Monoclinic Na2MoCl5F from first principles

Na2MoCl5F was derived from Na2MoF6 (P-31m; itself a constructed crystal) by replacing 83.3% of the F by Cl in an ordered pattern.

Method
The geometry is from r2SCAN (VASP, 520 eV cutoff) under symmetry constraints. Single-point runs followed with the hybrid HSE06 (VASP). Values from PBEsol (GPAW) follow a separate relaxation.

Computing times, on virtual CPUs of a shared Intel Xeon server
Method | k-points | One run
r2SCAN (VASP) | 7×7×7 | not given
r2SCAN (GPAW) | 7×7×7 | 14 min on 8 CPUs
PBEsol (GPAW) | 7×7×7 | 3.8 min on 8 CPUs
HSE06 (VASP) | 4×4×4 | not given
PBEsol+DMFT (w2dynamics) | 6×6×6 | not given
One run is the wall time to compute the 9-atom cell from scratch, at fixed geometry with those k-points, plus any analysis of its bands, orbitals and charges, which differs between methods. DMFT's k-points and times are for primitive cells, which can have fewer atoms, and one run covers its bands and all the iterations of its loop.

A machine-learned potential finds that this structure, once disturbed, distorts and gains at least 23 meV per atom. The density of states is a broadened average over interpolated bands, and can be 20% or more from the value at the Fermi level itself. The spins were started parallel, and another order may lie lower.

Structure
The crystal is monoclinic (Cm). Its primitive cell in fractional coordinates:
a, b, c = 6.087, 6.669, 5.685 Å; α, β, γ = 92.48°, 84.55°, 117.16°
F 0.2802 0 0.2473
Cl 0.6974 0 0.7461
Cl 0.0055 0.2871 0.2496
Cl 0.0399 0.7103 0.6952
Cl 0.7184 0.7129 0.2496
Cl 0.3296 0.2897 0.6952
Na 0.3084 0.7059 0.0648
Na 0.6025 0.2941 0.0648
Mo 0.0183 0 0.4874

Properties
Property | r2SCAN | HSE06 | PBEsol
Band gap (eV) | 0.13 | 1.40 | 0.00
Formation energy (eV/atom) | −1.736 | n/a | −1.513
Spin moment per atom (μB) | 0.22 | 0.22 | 0.22
Volume per atom (Å³) | 22.71 | n/a | 22.45
Density of states within 0.4 eV of E_F (states/eV per atom) | n/a | n/a | 0.40

The r2SCAN gap is so narrow that the bands may be crossed or inverted. Dynamical mean-field theory (PBEsol+DMFT in w2dynamics; U = 3.7 eV and J = 0.53 eV on Mo d; a static U of 4 eV on Cl p and 12 eV on F p) describes the paramagnet at 600 K. Such results depend on U and J, and some true Mott insulators stay metals. The paramagnet is a bad metal, in which d electrons of Mo scatter too strongly to form quasiparticles, so it has no mass enhancement. It has unscreened d moments of up to 1.9 μB.